Relaxed crystal structures

Ni2ZrSb (Fm-3m), relaxed in PBE:
{"group": "Fm-3m", "cell": {"a": 6.321}, "sites": [["Zr", "4a", 0, 0, 0], ["Ni", "8c", 0.25, 0.25, 0.25], ["Sb", "4b", 0.5, 0.5, 0.5]]}

ZrNi2Te (Fm-3m), relaxed in PBE:
{"group": "Fm-3m", "cell": {"a": 6.401}, "sites": [["Zr", "4a", 0, 0, 0], ["Ni", "8c", 0.25, 0.25, 0.25], ["Te", "4b", 0.5, 0.5, 0.5]]}

Cu2ZrSi (Fm-3m), relaxed in PBE:
{"group": "Fm-3m", "cell": {"a": 6.173}, "sites": [["Zr", "4a", 0, 0, 0], ["Cu", "8c", 0.25, 0.25, 0.25], ["Si", "4b", 0.5, 0.5, 0.5]]}

Ni2ZrSi (Fm-3m), relaxed in PBE:
{"group": "Fm-3m", "cell": {"a": 6.027}, "sites": [["Zr", "4a", 0, 0, 0], ["Ni", "8c", 0.25, 0.25, 0.25], ["Si", "4b", 0.5, 0.5, 0.5]]}

ZrNi2As (Fm-3m), relaxed in PBE:
{"group": "Fm-3m", "cell": {"a": 6.142}, "sites": [["Zr", "4a", 0, 0, 0], ["Ni", "8c", 0.25, 0.25, 0.25], ["As", "4b", 0.5, 0.5, 0.5]]}

ZrCu2Cd (Fm-3m), relaxed in PBE:
{"group": "Fm-3m", "cell": {"a": 6.408}, "sites": [["Zr", "4a", 0, 0, 0], ["Cu", "8c", 0.25, 0.25, 0.25], ["Cd", "4b", 0.5, 0.5, 0.5]]}

ZrZn2Al (Fm-3m), relaxed in PBE:
{"group": "Fm-3m", "cell": {"a": 6.462}, "sites": [["Zr", "4a", 0, 0, 0], ["Zn", "8c", 0.25, 0.25, 0.25], ["Al", "4b", 0.5, 0.5, 0.5]]}
